Relaxed structures: F-43m AlAs(110) on Pmc21 ScAlN2(010) [wurtzite (10-10)]

3 cells of AlAs(110) on 4 of ScAlN2(010), with [1-1-2] along [100]; the film is strained by +0.5% and −4.3% in the plane and +1.4% along its normal. The learned potential PET-MAD placed the film on the substrate, for up to three pairs of terminations. DFT then relaxed up to 6 Å on each side of the interface, with the rest of the substrate held and the rest of the film rigid, and the same atoms of each slab alone.

The interface (59 Al, 27 As, 64 N and 32 Sc atoms), relaxed in r2SCAN+rVV10:
182
Lattice="6.6435 0 0 0 9.8678 0 0 0 53.76" pbc="T T F"
N 3.315 2.862 6.884
N 6.637 2.862 6.884
Sc 3.316 4.903 6.859
Sc 6.638 4.903 6.859
N 3.315 7.796 6.884
N 6.637 7.796 6.884
Sc 3.316 9.837 6.859
Sc 6.638 9.837 6.859
Al 1.654 2.433 7.721
Al 4.976 2.433 7.721
Al 1.654 7.367 7.721
Al 4.976 7.367 7.721
N 1.654 0.511 7.866
N 4.976 0.511 7.866
N 1.654 5.445 7.866
N 4.976 5.445 7.866
N 1.655 2.97 9.535
N 4.977 2.97 9.535
N 1.655 7.904 9.535
N 4.977 7.904 9.535
Al 1.656 4.844 9.655
Al 4.978 4.844 9.655
Al 1.656 9.778 9.655
Al 4.978 9.778 9.655
N 3.317 0.309 10.56
N 6.639 0.309 10.56
Sc 3.318 2.473 10.607
Sc 6.64 2.473 10.607
N 3.317 5.243 10.56
N 6.639 5.243 10.56
Sc 3.318 7.407 10.607
Sc 6.64 7.407 10.607
Sc 0 0.003 12.677
Sc 3.322 0.003 12.677
N 0 2.775 12.724
N 3.322 2.775 12.724
Sc 0 4.937 12.677
Sc 3.322 4.937 12.677
N 0 7.709 12.724
N 3.322 7.709 12.724
Al 1.661 2.375 13.652
Al 4.983 2.375 13.652
Al 1.661 7.309 13.652
Al 4.983 7.309 13.652
N 1.661 0.497 13.771
N 4.983 0.497 13.771
N 1.661 5.431 13.771
N 4.983 5.431 13.771
N 1.661 2.964 15.423
N 4.983 2.964 15.423
N 1.661 7.898 15.423
N 4.983 7.898 15.423
Al 1.661 4.842 15.542
Al 4.983 4.842 15.542
Al 1.661 9.776 15.542
Al 4.983 9.776 15.542
N 0 0.308 16.469
N 3.322 0.308 16.469
Sc 0 2.47 16.517
Sc 3.322 2.47 16.517
N 0 5.242 16.469
N 3.322 5.242 16.469
Sc 0 7.404 16.517
Sc 3.322 7.404 16.517
Sc 0 0.003 18.592
Sc 3.322 0.003 18.592
N 0 2.775 18.64
N 3.322 2.775 18.64
Sc 0 4.937 18.592
Sc 3.322 4.937 18.592
N 0 7.709 18.64
N 3.322 7.709 18.64
Al 1.661 2.375 19.567
Al 4.983 2.375 19.567
Al 1.661 7.309 19.567
Al 4.983 7.309 19.567
N 1.661 0.497 19.686
N 4.983 0.497 19.686
N 1.661 5.431 19.686
N 4.983 5.431 19.686
N 1.661 2.964 21.338
N 4.983 2.964 21.338
N 1.661 7.898 21.338
N 4.983 7.898 21.338
Al 1.661 4.842 21.457
Al 4.983 4.842 21.457
Al 1.661 9.776 21.457
Al 4.983 9.776 21.457
N 0 0.308 22.384
N 3.322 0.308 22.384
Sc 0 2.47 22.432
Sc 3.322 2.47 22.432
N 0 5.242 22.384
N 3.322 5.242 22.384
Sc 0 7.404 22.432
Sc 3.322 7.404 22.432
N 6.587 2.811 24.534
Sc 3.281 4.938 24.529
Sc 6.587 4.948 24.523
N 3.267 7.662 24.529
Sc 3.276 9.848 24.467
Sc 6.58 9.847 24.482
N 3.28 2.811 24.569
N 6.578 7.666 24.551
N 1.614 0.507 25.486
N 4.914 0.532 25.512
Al 1.589 2.391 25.451
Al 4.962 2.412 25.508
Al 1.613 7.271 25.468
Al 4.91 7.258 25.473
N 1.608 5.396 25.635
N 4.934 5.378 25.694
N 1.524 2.954 27.238
N 1.629 7.864 27.213
N 4.829 7.884 27.198
Al 1.589 9.749 27.235
N 5.024 2.946 27.347
Al 4.903 9.783 27.26
Al 1.562 4.836 27.418
Al 4.96 4.824 27.512
N 6.579 0.251 28.034
N 3.239 0.339 28.094
Sc 3.233 2.454 28.212
Sc 6.532 7.67 28.299
N 6.609 5.407 28.397
Sc 3.25 7.432 28.401
Sc 0.017 2.213 28.475
N 3.247 5.167 28.462
Al 3.017 0.077 29.93
Al 2.755 4.763 30.266
As 0.458 5.627 30.316
As 4.875 8.464 30.534
As 2.18 2.312 30.593
Al 0.814 8.303 30.78
As 5.686 2.081 32.287
Al 5.885 4.5 32.45
As 3.646 5.44 32.478
Al 3.861 7.864 32.641
Al 1.322 1.493 32.735
As 1.646 8.89 32.891
Al 4.866 1.42 34.501
As 0.32 5.439 34.5
Al 2.603 4.641 34.581
As 4.838 8.809 34.644
As 2.588 2.225 34.654
Al 0.388 7.87 34.682
Al 1.506 1.354 36.63
As 5.896 2.196 36.63
Al 5.935 4.643 36.63
As 3.682 5.485 36.63
Al 3.72 7.932 36.63
As 1.467 8.775 36.63
Al 4.828 1.354 38.662
As 2.574 2.196 38.661
Al 2.613 4.643 38.662
As 0.36 5.485 38.661
Al 0.399 7.932 38.662
As 4.789 8.775 38.661
Al 1.506 1.354 40.693
As 5.896 2.196 40.693
Al 5.935 4.643 40.693
As 3.682 5.485 40.693
Al 3.72 7.932 40.693
As 1.467 8.775 40.693
Al 4.817 1.338 42.697
As 2.553 2.175 42.745
Al 2.603 4.627 42.697
As 0.338 5.464 42.745
Al 0.388 7.917 42.697
As 4.767 8.753 42.745
As 5.895 2.202 44.719
As 3.681 5.492 44.719
As 1.466 8.781 44.719
Al 1.515 1.368 44.853
Al 5.944 4.657 44.853
Al 3.73 7.947 44.853
Al 4.464 1.102 46.317
Al 2.25 4.391 46.317
Al 0.035 7.68 46.317
As 2.409 2.093 47.022
As 0.194 5.383 47.022
As 4.623 8.672 47.022

The strained slab of F-43m AlAs(110) alone (27 Al and 27 As atoms), relaxed in r2SCAN+rVV10:
54
Lattice="6.6435 0 0 0 9.8678 0 0 0 30.24" pbc="T T F"
As 2.213 1.975 6.751
As 6.642 5.264 6.751
As 4.428 8.554 6.751
Al 4.282 0.991 7.438
Al 2.067 4.281 7.438
Al 6.496 7.57 7.438
Al 1.318 1.254 8.928
Al 5.747 4.543 8.928
Al 3.532 7.832 8.928
As 5.695 2.088 9.052
As 3.481 5.377 9.052
As 1.266 8.666 9.051
As 2.351 2.06 11.03
As 0.136 5.349 11.03
As 4.566 8.639 11.03
Al 4.619 1.224 11.081
Al 2.404 4.514 11.081
Al 0.19 7.803 11.08
Al 1.305 1.239 13.087
As 5.695 2.081 13.087
Al 5.734 4.528 13.087
As 3.48 5.37 13.087
Al 3.519 7.817 13.087
As 1.266 8.659 13.087
Al 4.627 1.239 15.119
As 2.373 2.081 15.119
Al 2.412 4.528 15.119
As 0.159 5.37 15.119
Al 0.198 7.817 15.119
As 4.588 8.659 15.119
Al 1.305 1.239 17.151
As 5.695 2.081 17.151
Al 5.734 4.528 17.151
As 3.48 5.37 17.151
Al 3.519 7.817 17.151
As 1.266 8.659 17.151
Al 4.616 1.223 19.155
As 2.351 2.059 19.203
Al 2.401 4.512 19.155
As 0.137 5.349 19.203
Al 0.187 7.801 19.155
As 4.566 8.638 19.203
As 5.694 2.087 21.176
As 3.48 5.376 21.176
As 1.265 8.666 21.176
Al 1.314 1.253 21.31
Al 5.743 4.542 21.31
Al 3.529 7.831 21.31
Al 4.263 0.986 22.775
Al 2.049 4.276 22.775
Al 6.478 7.565 22.775
As 2.207 1.978 23.48
As 6.636 5.267 23.48
As 4.422 8.556 23.48
